Relaxed surfaces of Zn2VO4 (P4122)

Miller indices refer to the conventional cell with roughly a = 6.0 Å, c = 8.3 Å. A slab's termination, or an adsorbate's site, needn't be the most stable one. Unless it was free, the lattice is the bulk crystal's, which may come from another functional.

A (001) slab (32 O, 8 V and 16 Zn atoms, net moment 8 μB), relaxed in r2SCAN with the first 26 atoms held:
56
Lattice="6 0 0 0 6 0 0 0 30.1013" pbc="T T F"
O 4.4 3.071 12.247
Zn 0 4.531 12.407
V 3 4.551 12.407
O 1.594 5.815 12.363
O 4.406 5.815 12.452
O 1.6 3.071 12.567
Zn 4.496 1.504 13.432
O 2.929 4.4 14.298
O 0.185 1.594 14.413
Zn 1.469 0 14.458
V 1.449 3 14.458
O 0.185 4.406 14.502
O 2.929 1.6 14.618
Zn 4.496 4.496 15.483
O 1.6 2.929 16.349
O 4.406 0.185 16.464
V 3 1.449 16.509
Zn 0 1.469 16.509
O 1.594 0.185 16.553
O 4.4 2.929 16.669
Zn 1.504 4.496 17.534
O 3.071 1.6 18.399
O 5.815 4.406 18.515
Zn 4.531 0 18.56
O 5.815 1.594 18.604
V 4.551 3 18.56
O 4.323 0.488 7.796
Zn 4.316 4.711 8.006
O 1.628 2.904 8.096
O 1.575 0.2 8.174
Zn 5.991 1.549 8.301
V 2.757 1.571 8.344
O 4.396 2.945 8.321
Zn 1.453 4.557 9.258
O 3.046 1.631 10.177
O 5.746 4.526 10.185
O 5.823 1.616 10.303
V 4.462 3.084 10.38
O 3.078 4.568 10.371
Zn 4.514 0.146 10.491
Zn 1.442 1.499 11.385
O 3.104 4.386 18.734
Zn 1.5 1.424 19.543
O 4.479 3.07 20.475
Zn 0.045 4.611 20.522
O 1.48 3.061 20.747
V 3.125 4.543 20.745
O 1.618 5.825 20.665
O 4.483 5.876 20.685
Zn 4.378 1.549 21.754
O 3.075 4.258 22.407
V 1.391 2.81 22.495
O 0.144 1.626 22.662
Zn 1.592 5.984 22.697
O 2.725 1.622 22.867
O 0.719 4.266 23.102

A (110) slab (48 O, 12 V and 24 Zn atoms, net moment 12 μB), relaxed in r2SCAN:
84
Lattice="8.2033 0 0 0 8.4853 0 0 0 27.288" pbc="T T F"
O 2.286 7.684 7.954
O 0.331 1.091 8.132
Zn 0.931 6.5 8.13
O 4.096 5.543 8.241
O 5.892 7.543 8.161
O 2.119 2.952 8.312
Zn 0.043 3.095 8.349
O 8.011 5.072 8.26
O 3.831 0.904 8.398
Zn 6.052 5.364 8.399
V 4.183 7.398 8.434
V 2.116 1.239 8.566
O 6.159 3.198 8.561
Zn 7.221 0.097 9.243
Zn 3.205 4.263 9.372
O 0.145 7.146 10.067
O 1.989 1.021 10.301
V 6.142 3.146 10.254
O 4.061 7.489 10.299
O 8.111 3.327 10.444
O 6.238 5.173 10.446
Zn 4.231 1.019 10.497
O 6.244 1.213 10.504
O 1.968 5.295 10.521
O 4.215 3.092 10.562
V 8.168 5.259 10.59
Zn 2.07 7.453 10.608
Zn 0.949 2.156 11.599
Zn 5.153 6.364 11.573
O 6.001 3.188 12.422
O 0.004 5.354 12.441
O 4.049 1.234 12.538
O 3.986 5.124 12.515
V 2.028 5.246 12.485
O 1.97 7.225 12.547
Zn 6.181 1.029 12.556
V 4.149 3.126 12.565
O 2.183 3.295 12.554
Zn 8.18 7.426 12.727
O 0.023 0.995 12.8
O 6.151 7.491 12.809
Zn 2.993 0.005 13.624
Zn 7.095 4.238 13.664
O 4.125 3.248 14.488
O 2.049 5.237 14.479
Zn 4.078 5.302 14.561
O 6.285 0.948 14.734
V 0.047 1.117 14.723
Zn 2.079 3.213 14.732
O 6.071 5.503 14.741
O 8.151 3.008 14.75
O 4.106 7.374 14.847
V 6.13 7.482 14.803
O 8.088 7.604 14.773
O 1.899 1.055 14.866
Zn 5.051 2.087 15.689
Zn 1.051 6.364 15.715
O 0.113 1.151 16.726
Zn 6.171 5.275 16.68
V 4.067 7.469 16.698
O 4.01 0.916 16.844
O 2.143 3.029 16.784
Zn 0.129 3.224 16.791
O 6.07 7.433 16.767
O 2.136 7.555 16.842
V 2.04 1.097 17.034
O 6.091 3.222 16.987
O 8.163 5.239 16.989
O 4.247 5.582 17.221
Zn 7.306 8.465 17.916
Zn 3.119 4.146 18.045
O 2.057 1.044 18.727
V 6.217 3.003 18.722
Zn 4.144 1.148 18.939
O 7.933 3.339 18.89
V 0.081 5.33 18.854
Zn 1.95 7.364 18.889
O 6.221 1.29 18.976
O 8.197 7.185 19.047
O 3.909 7.656 19.028
O 1.791 5.185 19.127
O 4.432 3.151 19.156
Zn 5.033 6.228 19.158
O 6.388 5.044 19.334

A (103) slab (80 O, 20 V and 40 Zn atoms, net moment 20 μB), relaxed in r2SCAN with the first 47 atoms held:
140
Lattice="6 0 0 0 19.7813 0 0 0 26.9303" pbc="T T F"
O 3.071 14.633 11.316
Zn 1.469 3.402 11.751
V 4.551 13.293 11.751
O 3.071 11.952 12.186
O 2.929 1.88 12.268
O 1.6 6.851 12.256
O 5.815 12.032 12.374
O 1.594 16.686 12.409
O 0.185 1.97 12.452
O 4.4 6.984 12.548
O 4.406 16.723 12.49
Zn 1.504 8.769 12.685
Zn 4.496 18.667 12.682
V 1.449 0.672 12.995
Zn 0 5.589 13.008
V 3 5.571 13.016
Zn 4.531 10.563 12.995
Zn 0 15.536 12.982
V 3 15.554 12.974
Zn 4.496 2.459 13.307
Zn 1.504 12.357 13.304
O 4.4 14.141 13.442
O 4.406 4.402 13.5
O 0.185 19.156 13.537
O 1.594 4.439 13.581
O 5.815 9.093 13.615
O 1.6 14.274 13.733
O 2.929 19.246 13.721
O 3.071 9.173 13.804
V 4.551 7.833 14.239
Zn 1.469 17.723 14.239
O 1.6 1.392 14.745
O 3.071 6.492 14.674
O 2.929 16.201 14.757
O 5.815 6.572 14.862
O 1.594 11.227 14.897
O 0.185 16.291 14.941
O 4.4 1.524 15.036
O 4.406 11.264 14.978
Zn 1.504 3.309 15.174
Zn 4.496 13.207 15.17
Zn 0 0.129 15.496
V 3 0.111 15.504
Zn 4.531 5.103 15.483
Zn 0 10.076 15.47
V 3 10.094 15.462
V 1.449 14.994 15.483
O 0.082 2.656 7.141
O 1.665 7.138 7.314
O 2.648 12.476 7.303
O 4.399 7.813 7.443
O 1.639 17.55 7.368
O 5.964 12.796 7.521
O 4.402 17.808 7.608
Zn 5.917 6.601 7.949
Zn 4.796 1.678 7.982
Zn 4.667 9.572 8.009
Zn 1.657 19.382 8.001
V 3.114 6.644 8.119
V 1.254 11.907 8.051
Zn 0.046 16.357 8.068
O 0.466 10.225 8.192
Zn 4.193 13.337 8.207
O 4.325 15.289 8.208
V 2.853 16.483 8.169
Zn 1.098 3.462 8.38
O 4.419 5.367 8.407
O 3.297 0.414 8.56
O 1.61 15.21 8.584
O 5.985 0.108 8.729
O 3.094 10.314 8.811
O 1.74 5.161 8.926
V 4.589 18.676 9.065
Zn 1.55 8.864 9.241
O 2.931 7.438 9.795
O 1.48 12.294 9.788
O 3.074 17.376 9.764
O 1.668 2.277 9.931
O 4.472 2.411 9.926
O 0.23 7.433 9.854
O 5.831 17.385 9.856
O 4.366 12.481 10.027
Zn 4.505 4.369 10.111
Zn 1.481 14.266 10.249
Zn 5.995 1.135 10.54
V 3.066 1.25 10.469
V 1.5 6.089 10.463
V 3.08 11.005 10.477
Zn 4.522 16.056 10.542
Zn 0.077 11.045 10.654
Zn 4.582 7.891 10.83
Zn 1.454 17.816 10.845
O 4.337 19.621 10.91
O 4.521 9.867 11.007
O 0.176 4.83 11.073
O 1.631 9.885 11.065
O 5.792 14.575 11.122
O 2.975 4.925 11.26
O 1.62 19.709 11.259
Zn 4.501 16.861 15.622
Zn 1.501 6.835 15.748
O 4.4 8.671 15.964
O 0.198 13.696 16.029
O 1.534 8.78 16.146
O 4.435 18.733 16.059
O 1.608 18.772 16.111
O 5.854 3.672 16.15
O 3.123 3.764 16.192
O 2.912 13.789 16.28
Zn 1.576 12.286 16.657
V 4.508 2.425 16.841
O 3.067 1.072 17.268
O 2.958 10.842 17.314
O 1.566 15.762 17.284
O 5.813 1.025 17.441
O 4.413 15.928 17.366
O 1.601 5.857 17.473
O 0.318 10.958 17.486
Zn 1.415 17.664 17.715
O 4.41 5.814 17.831
Zn 4.466 7.855 17.819
V 1.54 9.492 17.791
V 3.008 4.512 17.873
Zn 4.596 11.581 17.902
Zn 0.053 14.445 17.93
Zn 1.445 1.819 17.987
Zn 0.039 4.615 17.983
Zn 4.453 19.485 17.956
V 3.018 14.427 18.145
O 4.456 3.219 18.413
O 4.533 13.398 18.451
O 0.153 8.448 18.585
O 1.618 3.571 18.69
O 2.827 8.483 18.705
O 3.117 18.17 18.668
O 1.701 13.623 18.78
V 4.304 16.898 18.813
Zn 1.486 7.128 18.859
O 5.825 17.733 18.904
O 3.755 15.657 19.773

A (102) slab (64 O, 16 V and 32 Zn atoms, net moment 16 μB), relaxed in r2SCAN with the first 46 atoms held:
112
Lattice="6 0 0 0 14.536 0 0 0 28.2886" pbc="T T F"
Zn 0 7 11.622
V 3 6.983 11.633
O 5.815 10.556 11.621
O 0.185 3.338 11.695
O 3.071 10.667 11.793
O 4.406 5.914 12.31
Zn 4.496 0.339 12.449
O 1.594 5.964 12.384
V 1.449 2.153 12.451
Zn 4.496 3.966 12.454
V 4.551 9.421 12.451
O 1.594 12.877 12.519
O 4.406 12.928 12.592
O 3.071 8.175 13.109
O 0.185 0.967 13.208
O 5.815 8.286 13.281
Zn 0 11.842 13.28
V 3 11.858 13.269
O 2.929 1.087 13.374
O 4.4 10.546 13.972
O 1.6 3.161 14.052
Zn 1.504 5.124 14.147
Zn 4.531 6.944 14.144
Zn 1.504 8.765 14.142
Zn 1.469 14.212 14.144
O 1.6 10.727 14.236
O 4.4 3.342 14.316
O 2.929 12.801 14.915
Zn 0 2.046 15.008
V 3 2.03 15.019
O 5.815 5.603 15.007
O 0.185 12.921 15.081
O 3.071 5.714 15.179
O 4.406 0.961 15.696
O 1.594 1.011 15.77
V 4.551 4.468 15.837
Zn 4.496 9.922 15.835
V 1.449 11.736 15.837
Zn 4.496 13.549 15.84
O 1.594 7.924 15.905
O 4.406 7.974 15.978
O 3.071 3.221 16.495
O 0.185 10.55 16.594
O 5.815 3.332 16.667
Zn 0 6.889 16.666
V 3 6.905 16.655
Zn 4.554 2.207 7.404
O 1.602 12.733 7.372
O 4.353 13.164 7.593
Zn 1.528 0.056 7.738
O 5.882 0.909 8.172
O 3.122 1.002 8.242
O 2.695 7.842 8.194
Zn 0.06 11.734 8.252
O 0.037 8.169 8.362
V 2.907 11.878 8.38
O 4.347 10.709 8.489
Zn 4.259 8.793 8.945
V 4.545 14.25 8.896
O 1.632 10.749 9.016
O 4.439 3.289 9.084
V 1.327 7.402 9.072
O 1.629 3.122 9.187
Zn 4.57 5.159 9.458
O 0.333 5.868 9.652
V 2.925 2.242 9.846
O 3.091 13.021 9.801
O 5.855 13.114 9.819
Zn 5.945 2.141 9.963
O 2.963 5.99 10.029
O 4.379 0.911 10.521
Zn 1.544 4.622 10.736
O 1.51 8.143 10.687
Zn 1.499 10.127 10.816
Zn 4.574 11.956 10.827
Zn 1.463 13.677 10.782
O 1.603 1.08 10.858
O 4.376 8.296 10.881
O 2.929 3.212 11.535
O 2.936 10.685 16.777
O 4.398 5.601 17.402
O 1.635 12.775 17.412
Zn 1.531 0.183 17.506
Zn 4.57 1.92 17.479
Zn 1.503 3.714 17.515
Zn 1.528 9.288 17.468
O 1.538 5.713 17.575
O 4.421 12.918 17.704
O 5.873 0.719 18.424
O 2.901 7.947 18.356
Zn 5.996 11.682 18.368
O 3.142 0.85 18.497
O 0.273 8.07 18.504
V 3.034 11.58 18.522
Zn 4.554 8.694 18.823
O 4.402 10.587 19.043
V 1.504 6.701 19.056
O 1.667 10.768 19.099
V 4.671 13.95 19.32
O 1.518 3.065 19.374
Zn 4.435 5.175 19.376
O 4.27 3.214 19.796
O 3.096 12.94 19.828
Zn 0.007 1.932 20.05
O 0.144 5.819 20.037
O 5.962 13.029 20.032
V 3.08 1.843 20.055
O 2.795 5.924 20.164
Zn 1.504 4.559 20.504
Zn 1.602 13.843 20.526
O 4.442 0.735 20.679
O 1.689 1.132 21.013
